Relaxed structures: F-43m BAs(110) on R-3m NaYS2(10-14)

6 cells of BAs(110) on 3 of NaYS2(10-14), with [1-1-1] along [20-2-1]; the film is strained by +1.4% and −3.5% in the plane and +0.4% along its normal. The learned potential PET-MAD placed the film on the substrate, for up to three pairs of terminations. DFT then relaxed up to 6 Å on each side of the interface, with the rest of the substrate held and the rest of the film rigid, and the same atoms of each slab alone.

The interface (84 As, 84 B, 21 Na, 42 S and 21 Y atoms), relaxed in r2SCAN+rVV10:
252
Lattice="0 7.9919 0 -11.8761 0 0 0 0 56" pbc="T T F"
S -9.894 6.346 6.855
S -5.935 6.346 6.855
S -1.977 6.346 6.855
Na -11.873 4.247 6.976
Na -7.914 4.247 6.976
Na -3.955 4.247 6.976
Y -11.874 0.126 7.139
Y -7.916 0.126 7.139
Y -3.957 0.126 7.139
S -9.896 2.053 7.054
S -5.938 2.053 7.054
S -1.979 2.053 7.054
S -7.917 0.292 9.779
S -3.959 0.292 9.779
S 0 0.292 9.779
Y -9.897 2.21 9.784
Y -5.938 2.21 9.784
Y -1.979 2.21 9.784
Na -9.898 6.169 9.773
Na -5.94 6.169 9.773
Na -1.981 6.169 9.773
S -7.918 4.085 9.875
S -3.96 4.085 9.875
S -0.001 4.085 9.875
S -9.897 2.248 12.545
S -5.938 2.248 12.545
S -1.979 2.248 12.545
Na -7.917 0.148 12.616
Na -3.959 0.148 12.616
Na 0 0.148 12.616
Y -7.917 4.144 12.616
Y -3.959 4.144 12.616
Y 0 4.144 12.616
S -9.897 6.041 12.687
S -5.938 6.041 12.687
S -1.979 6.041 12.687
Na -9.897 2.109 15.428
Na -5.938 2.109 15.428
Na -1.979 2.109 15.428
S -7.917 4.208 15.357
S -3.959 4.208 15.357
S 0 4.208 15.357
Y -9.897 6.105 15.428
Y -5.938 6.105 15.428
Y -1.979 6.105 15.428
S -7.917 0.01 15.499
S -3.959 0.01 15.499
S 0 0.01 15.499
Y -7.917 0.074 18.24
Y -3.959 0.074 18.24
Y 0 0.074 18.24
Na -7.917 4.07 18.24
Na -3.959 4.07 18.24
Na 0 4.07 18.24
S -9.897 6.169 18.17
S -5.938 6.169 18.17
S -1.979 6.169 18.17
S -9.897 1.971 18.311
S -5.938 1.971 18.311
S -1.979 1.971 18.311
Na -9.877 6.018 20.926
S -11.855 0.104 20.978
S -7.92 0.112 20.996
S -3.966 0.143 20.958
Y -1.963 1.998 21.034
Na -5.931 5.989 21.013
Na -1.992 6.017 21.022
Y -9.888 2.023 21.084
Y -5.953 2.022 21.084
S -3.95 3.869 21.078
S -11.842 3.956 21.151
S -7.945 3.933 21.253
S -9.938 2.093 23.739
S -1.937 2.071 23.728
S -5.911 5.792 23.733
Y -3.922 4.03 23.756
Y -0.07 3.983 23.832
S -1.995 5.843 23.771
Na -3.979 7.883 23.779
S -5.896 2.085 23.858
Na -7.819 7.908 23.941
Y -7.846 3.908 24.033
Na -0.041 7.97 24.017
S -9.866 5.549 25.014
As -4.508 7.934 26.83
As -8.39 2.607 26.861
As -2.588 2.671 26.864
As -6.489 5.267 26.875
As -0.517 5.282 26.861
B -10.41 5.918 26.88
As -10.492 7.983 26.861
B -8.658 0.692 27.337
B -2.711 0.728 27.353
B -6.608 3.359 27.419
B -0.736 3.382 27.357
B -4.665 6.016 27.358
As -9.421 5.22 28.581
B -11.384 0.518 28.684
B -5.47 0.497 28.68
As -11.38 2.527 28.676
As -5.406 2.51 28.726
B -9.43 3.2 28.655
B -3.475 3.17 28.733
As -3.455 5.187 28.705
B -7.461 5.819 28.703
B -1.508 5.834 28.664
As -7.428 7.842 28.68
As -1.468 7.865 28.674
B -10.398 5.834 30.339
B -8.437 0.516 30.391
B -2.491 0.507 30.39
As -8.435 2.539 30.357
As -2.469 2.527 30.39
B -6.461 3.172 30.4
B -0.505 3.185 30.391
As -6.45 5.191 30.379
As -0.5 5.204 30.362
B -4.479 5.839 30.402
As -10.404 7.856 30.369
As -4.465 7.854 30.371
B -11.392 0.503 32.07
B -5.454 0.503 32.07
As -11.389 2.527 32.07
As -5.451 2.527 32.07
B -9.413 3.167 32.07
B -3.475 3.167 32.07
As -9.41 5.191 32.07
As -3.472 5.191 32.07
B -7.434 5.831 32.07
B -1.496 5.831 32.07
As -7.431 7.855 32.07
As -1.492 7.855 32.07
B -8.423 0.503 33.767
B -2.485 0.503 33.767
As -8.42 2.527 33.767
As -2.482 2.527 33.767
B -6.444 3.167 33.767
B -0.506 3.167 33.767
As -6.441 5.191 33.767
As -0.503 5.191 33.767
B -10.403 5.831 33.767
B -4.465 5.831 33.767
As -10.399 7.855 33.767
As -4.462 7.855 33.767
B -11.392 0.503 35.463
B -5.454 0.503 35.463
As -11.389 2.527 35.463
As -5.451 2.527 35.463
B -9.413 3.167 35.463
B -3.475 3.167 35.463
As -9.41 5.191 35.463
As -3.472 5.191 35.463
B -7.434 5.831 35.463
B -1.496 5.831 35.463
As -7.431 7.855 35.463
As -1.492 7.855 35.463
B -8.423 0.503 37.16
B -2.485 0.503 37.16
As -8.42 2.527 37.159
As -2.482 2.527 37.159
B -6.444 3.167 37.16
B -0.506 3.167 37.16
As -6.441 5.191 37.159
As -0.503 5.191 37.159
B -10.403 5.831 37.16
B -4.465 5.831 37.16
As -10.399 7.855 37.159
As -4.462 7.855 37.159
B -11.392 0.503 38.856
B -5.454 0.503 38.856
As -11.389 2.527 38.856
As -5.451 2.527 38.856
B -9.413 3.167 38.856
B -3.475 3.167 38.856
As -9.41 5.191 38.856
As -3.472 5.191 38.856
B -7.434 5.831 38.856
B -1.496 5.831 38.856
As -7.431 7.855 38.856
As -1.492 7.855 38.856
B -8.423 0.503 40.553
B -2.485 0.503 40.553
As -8.42 2.527 40.552
As -2.482 2.527 40.552
B -6.444 3.167 40.553
B -0.506 3.167 40.553
As -6.441 5.191 40.552
As -0.503 5.191 40.552
B -10.403 5.831 40.553
B -4.465 5.831 40.553
As -10.399 7.855 40.552
As -4.462 7.855 40.552
B -11.392 0.503 42.249
B -5.454 0.503 42.249
As -11.389 2.527 42.249
As -5.451 2.527 42.249
B -9.413 3.167 42.249
B -3.475 3.167 42.249
As -9.41 5.191 42.249
As -3.472 5.191 42.249
B -7.434 5.831 42.249
B -1.496 5.831 42.249
As -7.431 7.855 42.249
As -1.492 7.855 42.249
B -8.423 0.503 43.946
B -2.485 0.503 43.946
As -8.42 2.527 43.945
As -2.482 2.527 43.945
B -6.444 3.167 43.946
B -0.506 3.167 43.946
As -6.441 5.191 43.945
As -0.503 5.191 43.945
B -10.403 5.831 43.946
B -4.465 5.831 43.946
As -10.399 7.855 43.945
As -4.462 7.855 43.945
B -11.394 0.507 45.623
B -5.456 0.507 45.623
As -11.391 2.53 45.642
As -5.453 2.53 45.642
B -9.415 3.17 45.623
B -3.477 3.17 45.623
As -9.412 5.194 45.642
As -3.474 5.194 45.642
B -7.435 5.835 45.623
B -1.497 5.835 45.623
As -7.432 7.858 45.642
As -1.494 7.858 45.642
As -8.403 2.522 47.332
As -2.465 2.522 47.332
As -6.424 5.186 47.332
As -0.486 5.186 47.332
As -10.383 7.85 47.332
As -4.445 7.85 47.332
B -8.428 0.505 47.352
B -2.49 0.505 47.352
B -6.449 3.169 47.352
B -0.511 3.169 47.352
B -10.407 5.833 47.352
B -4.469 5.833 47.352
B -11.607 0.696 48.657
B -5.67 0.696 48.657
B -9.628 3.36 48.657
B -3.69 3.36 48.657
B -7.649 6.024 48.657
B -1.711 6.024 48.657
As -11.437 2.615 49.201
As -5.499 2.615 49.201
As -9.458 5.279 49.201
As -3.52 5.279 49.201
As -7.479 7.943 49.201
As -1.541 7.943 49.201

The strained slab of F-43m BAs(110) alone (84 As and 84 B atoms), relaxed in r2SCAN+rVV10:
168
Lattice="0 7.9919 0 -11.8761 0 0 0 0 35.84" pbc="T T F"
As -8.469 2.647 6.716
As -2.53 2.648 6.716
As -6.49 5.311 6.716
As -0.551 5.312 6.716
As -10.448 7.976 6.716
As -4.51 7.975 6.716
B -8.638 0.731 7.269
B -2.7 0.732 7.269
B -6.659 3.395 7.269
B -0.721 3.396 7.269
B -10.617 6.059 7.269
B -4.68 6.059 7.27
B -11.393 0.523 8.58
B -5.455 0.522 8.58
As -11.369 2.543 8.593
As -5.431 2.543 8.593
B -9.414 3.186 8.58
B -3.476 3.186 8.58
As -9.389 5.207 8.593
As -3.451 5.206 8.594
B -7.435 5.85 8.58
B -1.497 5.851 8.58
As -7.41 7.871 8.593
As -1.472 7.871 8.593
B -8.427 0.526 10.302
B -2.489 0.526 10.302
As -8.42 2.546 10.278
As -2.482 2.546 10.278
B -6.448 3.19 10.302
B -0.51 3.19 10.302
As -6.441 5.21 10.278
As -0.503 5.21 10.278
B -10.406 5.854 10.302
B -4.468 5.854 10.302
As -10.4 7.874 10.278
As -4.461 7.874 10.279
B -11.389 0.519 11.982
B -5.452 0.519 11.982
As -11.386 2.543 11.981
As -5.448 2.543 11.981
B -9.41 3.183 11.982
B -3.472 3.183 11.982
As -9.407 5.207 11.981
As -3.469 5.207 11.981
B -7.431 5.847 11.982
B -1.493 5.847 11.982
As -7.428 7.871 11.981
As -1.49 7.871 11.981
B -8.421 0.519 13.678
B -2.482 0.519 13.678
As -8.417 2.543 13.678
As -2.479 2.543 13.678
B -6.441 3.183 13.678
B -0.503 3.183 13.678
As -6.438 5.207 13.678
As -0.5 5.207 13.678
B -10.4 5.847 13.678
B -4.462 5.847 13.678
As -10.397 7.871 13.678
As -4.459 7.871 13.678
B -11.389 0.519 15.375
B -5.452 0.519 15.375
As -11.386 2.543 15.374
As -5.448 2.543 15.374
B -9.41 3.183 15.375
B -3.472 3.183 15.375
As -9.407 5.207 15.374
As -3.469 5.207 15.374
B -7.431 5.847 15.375
B -1.493 5.847 15.375
As -7.428 7.871 15.374
As -1.49 7.871 15.374
B -8.421 0.519 17.071
B -2.482 0.519 17.071
As -8.417 2.543 17.071
As -2.479 2.543 17.071
B -6.441 3.183 17.071
B -0.503 3.183 17.071
As -6.438 5.207 17.071
As -0.5 5.207 17.071
B -10.4 5.847 17.071
B -4.462 5.847 17.071
As -10.397 7.871 17.071
As -4.459 7.871 17.071
B -11.389 0.519 18.768
B -5.452 0.519 18.768
As -11.386 2.543 18.767
As -5.448 2.543 18.767
B -9.41 3.183 18.768
B -3.472 3.183 18.768
As -9.407 5.207 18.767
As -3.469 5.207 18.767
B -7.431 5.847 18.768
B -1.493 5.847 18.768
As -7.428 7.871 18.767
As -1.49 7.871 18.767
B -8.421 0.519 20.464
B -2.482 0.519 20.464
As -8.417 2.543 20.464
As -2.479 2.543 20.464
B -6.441 3.183 20.464
B -0.503 3.183 20.464
As -6.438 5.207 20.464
As -0.5 5.207 20.464
B -10.4 5.847 20.464
B -4.462 5.847 20.464
As -10.397 7.871 20.464
As -4.459 7.871 20.464
B -11.389 0.519 22.16
B -5.452 0.519 22.16
As -11.386 2.543 22.16
As -5.448 2.543 22.16
B -9.41 3.183 22.16
B -3.472 3.183 22.16
As -9.407 5.207 22.16
As -3.469 5.207 22.16
B -7.431 5.847 22.16
B -1.493 5.847 22.16
As -7.428 7.871 22.16
As -1.49 7.871 22.16
B -8.421 0.519 23.857
B -2.482 0.519 23.857
As -8.417 2.543 23.857
As -2.479 2.543 23.857
B -6.441 3.183 23.857
B -0.503 3.183 23.857
As -6.438 5.207 23.857
As -0.5 5.207 23.857
B -10.4 5.847 23.857
B -4.462 5.847 23.857
As -10.397 7.871 23.857
As -4.459 7.871 23.857
B -11.391 0.522 25.534
B -5.453 0.522 25.534
B -9.412 3.186 25.534
B -3.474 3.186 25.534
B -7.432 5.85 25.534
B -1.494 5.85 25.534
As -11.388 2.546 25.553
As -5.45 2.546 25.553
As -9.409 5.21 25.553
As -3.471 5.21 25.553
As -7.429 7.874 25.553
As -1.491 7.874 25.553
As -8.4 2.538 27.243
As -2.462 2.538 27.243
As -6.421 5.202 27.243
As -0.483 5.202 27.243
As -10.38 7.866 27.243
As -4.442 7.866 27.243
B -8.425 0.521 27.263
B -2.487 0.521 27.263
B -6.446 3.185 27.263
B -0.508 3.185 27.263
B -10.405 5.849 27.263
B -4.466 5.849 27.263
B -11.605 0.712 28.568
B -5.667 0.712 28.568
B -9.625 3.376 28.568
B -3.687 3.376 28.568
B -7.646 6.04 28.568
B -1.708 6.04 28.568
As -11.434 2.631 29.112
As -5.496 2.631 29.112
As -9.455 5.295 29.112
As -3.517 5.295 29.112
As -7.476 7.959 29.112
As -1.538 7.959 29.112
